Relaxed structures from a DFT study of P on C's site next to interstitial H in SiC (P63mc); 4H polytype

They can include metastable forms, forms that only their symmetry keeps from distorting, and reference structures, such as a clean host or a free molecule. Many lattices were held, and may come from another functional. Learned potentials proposed many of the starting structures, and made any amorphous part.

A supercell with the defect (47 C, 1 H, 1 P and 48 Si atoms), relaxed in r2SCAN:
97
Lattice="9.2337 5.3311 0 -9.2337 5.3311 0 0 5.3311 10.0772" pbc="T T T"
Si -4.613 2.667 0.004
Si 4.614 2.667 0.004
Si -3.074 5.331 0.005
Si 3.075 5.332 0.005
C -1.614 2.685 1.847
C 1.615 2.686 1.846
C -6.1 5.326 1.89
C -3.062 5.324 1.89
C 3.063 5.326 1.892
C 6.099 5.324 1.889
C 0 5.387 1.856
C -4.613 7.991 1.894
C -1.565 7.968 1.891
C 1.564 7.969 1.89
C 4.611 7.991 1.894
P -0.001 10.745 1.903
Si -4.573 4.433 2.519
Si -1.499 4.442 2.532
Si 1.502 4.443 2.531
Si 4.575 4.433 2.52
Si -6.144 7.106 2.518
Si -3.091 7.076 2.52
Si 0.001 7.12 2.519
Si 3.092 7.077 2.52
Si 6.144 7.105 2.519
Si 0.001 2.181 2.647
Si -1.725 9.675 2.592
Si 1.725 9.676 2.592
H 0.002 3.627 3.184
C -1.561 4.459 4.437
C 1.562 4.459 4.436
C -6.154 7.103 4.415
C -3.082 7.104 4.417
C 0.001 7.117 4.416
C 3.084 7.106 4.417
C 6.156 7.103 4.415
C -4.618 9.769 4.414
C 4.621 9.77 4.414
C -1.566 9.759 4.451
C 1.567 9.759 4.45
C 0.002 12.446 4.483
Si -3.089 5.334 5.045
Si 0 5.335 5.04
Si 3.09 5.334 5.045
Si -4.619 7.996 5.038
Si 4.62 7.997 5.038
Si 0 10.658 5.037
Si -7.68 8.006 5.06
Si -1.546 7.985 5.051
Si 1.546 7.986 5.051
Si 7.682 8.006 5.06
Si -3.094 10.666 5.054
Si 3.094 10.666 5.054
C -0.001 5.333 6.93
C -4.618 7.998 6.926
C -1.543 8 6.926
C 1.542 8 6.926
C 4.617 7.999 6.927
C -6.142 10.663 6.926
C -3.084 10.667 6.932
C -0.001 10.658 6.927
C 3.083 10.667 6.933
C 6.14 10.663 6.926
C -1.554 13.328 6.934
C 1.552 13.329 6.934
Si -1.562 6.228 7.527
Si 1.559 6.228 7.528
Si -0.001 14.198 7.529
Si -6.15 8.891 7.562
Si -3.085 8.891 7.556
Si -0.001 8.885 7.559
Si 3.082 8.891 7.556
Si 6.148 8.891 7.562
Si -4.615 11.558 7.565
Si -1.543 11.55 7.556
Si 1.541 11.551 7.556
Si 4.613 11.558 7.565
C -1.567 6.232 9.407
C 1.567 6.231 9.407
C -3.085 8.892 9.442
C 3.084 8.893 9.443
C -1.544 11.554 9.444
C 1.543 11.555 9.445
C -0.001 14.191 9.416
C -6.152 8.889 9.455
C -0.001 8.889 9.453
C 6.151 8.889 9.455
C -4.613 11.556 9.457
C 4.613 11.557 9.457
Si 0 5.336 9.834
Si -1.55 8.003 10.063
Si 1.551 8.004 10.063
Si -6.144 10.661 10.073
Si 0 10.677 10.068
Si 6.145 10.661 10.072
Si -1.548 13.325 10.071
Si 1.549 13.326 10.07

A supercell with the defect (47 C, 1 H, 1 P and 48 Si atoms), relaxed in HSE06:
97
Lattice="9.2337 5.3311 0 -9.2337 5.3311 0 0 5.3311 10.0772" pbc="T T T"
Si -4.613 2.667 0.003
Si 4.614 2.667 0.003
Si -3.074 5.331 0.004
Si 3.075 5.332 0.004
C -1.613 2.687 1.849
C 1.614 2.688 1.848
C -6.1 5.326 1.89
C -3.063 5.325 1.889
C 3.063 5.327 1.891
C 6.099 5.325 1.889
C 0 5.384 1.858
C -4.613 7.991 1.894
C -1.565 7.967 1.891
C 1.564 7.969 1.89
C 4.611 7.991 1.894
P -0.001 10.748 1.903
Si -4.573 4.434 2.519
Si -1.502 4.444 2.531
Si 1.505 4.445 2.531
Si 4.575 4.433 2.519
Si -6.145 7.106 2.519
Si -3.091 7.076 2.52
Si 0.001 7.12 2.52
Si 3.093 7.077 2.52
Si 6.145 7.105 2.519
Si -1.726 9.675 2.593
Si 1.726 9.675 2.592
Si 0.001 2.187 2.651
H 0.001 3.628 3.205
C -1.561 4.459 4.436
C 1.562 4.459 4.435
C -6.154 7.103 4.416
C -3.082 7.104 4.416
C 0.001 7.116 4.417
C 3.085 7.106 4.417
C 6.156 7.102 4.415
C -4.617 9.768 4.414
C 4.62 9.77 4.414
C -1.566 9.758 4.451
C 1.567 9.758 4.451
C 0.002 12.444 4.483
Si -3.089 5.334 5.045
Si 0.001 5.334 5.038
Si 3.091 5.334 5.045
Si -4.619 7.996 5.038
Si 4.62 7.997 5.038
Si 0 10.656 5.037
Si -7.681 8.006 5.058
Si -1.546 7.985 5.05
Si 1.547 7.985 5.051
Si 7.682 8.006 5.058
Si -3.094 10.665 5.054
Si 3.094 10.666 5.054
C -0.001 5.333 6.931
C -4.618 7.998 6.926
C -1.543 8 6.926
C 1.542 8 6.926
C 4.617 7.999 6.926
C -6.141 10.663 6.926
C -3.084 10.667 6.933
C -0.001 10.658 6.927
C 3.083 10.667 6.933
C 6.14 10.663 6.926
C -1.554 13.328 6.933
C 1.552 13.328 6.934
Si -1.562 6.228 7.527
Si 1.56 6.228 7.527
Si -0.001 14.197 7.527
Si -6.15 8.89 7.561
Si -3.084 8.891 7.556
Si -0.001 8.885 7.559
Si 3.082 8.891 7.556
Si 6.148 8.89 7.561
Si -4.615 11.558 7.565
Si -1.543 11.55 7.555
Si 1.541 11.551 7.556
Si 4.613 11.558 7.565
C -1.568 6.232 9.406
C 1.567 6.232 9.407
C -3.085 8.892 9.443
C 3.084 8.893 9.443
C -1.543 11.555 9.444
C 1.542 11.555 9.445
C -0.001 14.19 9.416
C -6.152 8.889 9.455
C -0.001 8.889 9.453
C 6.151 8.889 9.455
C -4.613 11.556 9.457
C 4.613 11.557 9.456
Si 0 5.335 9.83
Si -1.55 8.003 10.063
Si 1.55 8.004 10.063
Si -6.144 10.661 10.072
Si 0 10.677 10.067
Si 6.145 10.661 10.072
Si -1.548 13.325 10.07
Si 1.548 13.326 10.07

A supercell with the defect (47 C, 1 H, 1 P and 48 Si atoms), relaxed in PBEsol:
97
Lattice="9.2337 5.3311 0 -9.2337 5.3311 0 0 5.3311 10.0772" pbc="T T T"
Si -4.613 2.667 0.004
Si 4.614 2.667 0.004
Si -3.074 5.331 0.003
Si 3.075 5.332 0.004
C -1.614 2.687 1.849
C 1.614 2.688 1.848
C -6.099 5.327 1.889
C -3.063 5.324 1.888
C 3.063 5.326 1.89
C 6.098 5.326 1.888
C 0 5.384 1.858
C -4.613 7.992 1.894
C -1.565 7.965 1.89
C 1.564 7.967 1.889
C 4.611 7.991 1.894
P -0.002 10.749 1.904
Si -4.573 4.432 2.519
Si -1.504 4.447 2.531
Si 1.506 4.447 2.53
Si 4.574 4.433 2.519
Si -6.144 7.105 2.52
Si -3.091 7.076 2.52
Si 0.001 7.121 2.52
Si 3.093 7.077 2.52
Si 6.144 7.104 2.519
Si -1.729 9.672 2.593
Si 1.728 9.674 2.593
Si 0.001 2.183 2.65
H 0.002 3.641 3.219
C -1.561 4.459 4.435
C 1.563 4.459 4.434
C -6.154 7.103 4.415
C -3.082 7.104 4.415
C 0.001 7.117 4.416
C 3.084 7.106 4.416
C 6.155 7.102 4.414
C -4.617 9.768 4.413
C 4.62 9.769 4.413
C -1.565 9.759 4.452
C 1.567 9.759 4.452
C 0.002 12.444 4.483
Si -3.09 5.334 5.046
Si 0.001 5.335 5.038
Si 3.092 5.335 5.045
Si -4.618 7.996 5.038
Si 4.62 7.997 5.038
Si 0.001 10.655 5.035
Si -7.679 8.006 5.057
Si -1.546 7.985 5.051
Si 1.547 7.985 5.051
Si 7.681 8.006 5.057
Si -3.094 10.666 5.054
Si 3.095 10.666 5.054
C -0.001 5.332 6.931
C -4.618 7.998 6.926
C -1.543 8 6.926
C 1.541 8.001 6.927
C 4.616 7.999 6.926
C -6.141 10.663 6.926
C -3.084 10.667 6.933
C -0.001 10.658 6.926
C 3.083 10.667 6.933
C 6.139 10.663 6.926
C -1.555 13.328 6.933
C 1.553 13.328 6.933
Si -1.562 6.228 7.526
Si 1.56 6.228 7.526
Si -0.002 14.196 7.526
Si -6.15 8.89 7.562
Si -3.085 8.891 7.556
Si -0.001 8.885 7.559
Si 3.082 8.891 7.556
Si 6.148 8.89 7.562
Si -4.615 11.559 7.566
Si -1.543 11.55 7.555
Si 1.54 11.55 7.555
Si 4.612 11.558 7.566
C -1.569 6.233 9.406
C 1.569 6.232 9.407
C -3.085 8.892 9.442
C 3.084 8.893 9.443
C -1.544 11.554 9.443
C 1.543 11.554 9.444
C -0.001 14.187 9.415
C -6.152 8.889 9.455
C -0.001 8.889 9.453
C 6.151 8.889 9.456
C -4.613 11.556 9.457
C 4.612 11.557 9.457
Si 0 5.334 9.827
Si -1.549 8.003 10.063
Si 1.55 8.003 10.063
Si -6.144 10.661 10.073
Si 0 10.676 10.067
Si 6.146 10.661 10.072
Si -1.548 13.324 10.07
Si 1.548 13.325 10.07

A supercell with the defect (47 C, 1 H, 1 P and 48 Si atoms), relaxed in RPBE:
97
Lattice="9.2337 5.3311 0 -9.2337 5.3311 0 0 5.3311 10.0772" pbc="T T T"
Si -4.613 2.668 0.004
Si 4.614 2.667 0.004
Si -3.074 5.331 0.004
Si 3.075 5.332 0.004
C -1.615 2.686 1.848
C 1.615 2.687 1.847
C -6.099 5.327 1.889
C -3.062 5.324 1.889
C 3.062 5.326 1.891
C 6.098 5.326 1.888
C 0 5.386 1.857
C -4.612 7.992 1.894
C -1.564 7.966 1.89
C 1.563 7.968 1.889
C 4.61 7.991 1.894
P -0.002 10.749 1.905
Si -4.573 4.433 2.519
Si -1.502 4.445 2.532
Si 1.504 4.445 2.531
Si 4.575 4.433 2.52
Si -6.144 7.105 2.52
Si -3.091 7.077 2.52
Si 0.001 7.121 2.52
Si 3.093 7.078 2.521
Si 6.144 7.104 2.519
Si -1.728 9.674 2.593
Si 1.727 9.675 2.592
Si 0.001 2.183 2.65
H 0.002 3.636 3.207
C -1.562 4.46 4.436
C 1.563 4.46 4.435
C -6.154 7.103 4.415
C -3.082 7.105 4.416
C 0.001 7.117 4.416
C 3.085 7.106 4.416
C 6.156 7.102 4.414
C -4.617 9.768 4.413
C 4.62 9.77 4.413
C -1.565 9.759 4.452
C 1.566 9.758 4.452
C 0.002 12.442 4.484
Si -3.091 5.334 5.046
Si 0.001 5.334 5.038
Si 3.093 5.335 5.045
Si -4.619 7.996 5.038
Si 4.62 7.997 5.038
Si 0 10.655 5.035
Si -7.68 8.006 5.058
Si -1.546 7.984 5.05
Si 1.547 7.985 5.051
Si 7.681 8.006 5.057
Si -3.094 10.666 5.054
Si 3.094 10.666 5.054
C -0.001 5.333 6.931
C -4.618 7.998 6.926
C -1.543 8 6.926
C 1.541 8.001 6.927
C 4.617 7.999 6.926
C -6.141 10.663 6.927
C -3.084 10.667 6.933
C -0.001 10.657 6.926
C 3.083 10.667 6.933
C 6.139 10.663 6.927
C -1.555 13.328 6.933
C 1.553 13.328 6.934
Si -1.562 6.227 7.527
Si 1.56 6.227 7.527
Si -0.002 14.197 7.527
Si -6.15 8.89 7.562
Si -3.085 8.891 7.556
Si -0.001 8.885 7.56
Si 3.082 8.891 7.556
Si 6.148 8.89 7.562
Si -4.615 11.559 7.566
Si -1.543 11.55 7.555
Si 1.54 11.55 7.555
Si 4.612 11.558 7.566
C -1.569 6.233 9.407
C 1.569 6.232 9.407
C -3.085 8.892 9.442
C 3.084 8.893 9.443
C -1.544 11.554 9.443
C 1.543 11.554 9.444
C -0.001 14.188 9.416
C -6.152 8.889 9.455
C -0.001 8.889 9.453
C 6.151 8.889 9.455
C -4.613 11.556 9.457
C 4.612 11.557 9.457
Si 0 5.334 9.828
Si -1.549 8.003 10.062
Si 1.55 8.003 10.062
Si -6.144 10.661 10.073
Si 0 10.676 10.066
Si 6.146 10.661 10.072
Si -1.548 13.325 10.07
Si 1.548 13.325 10.07
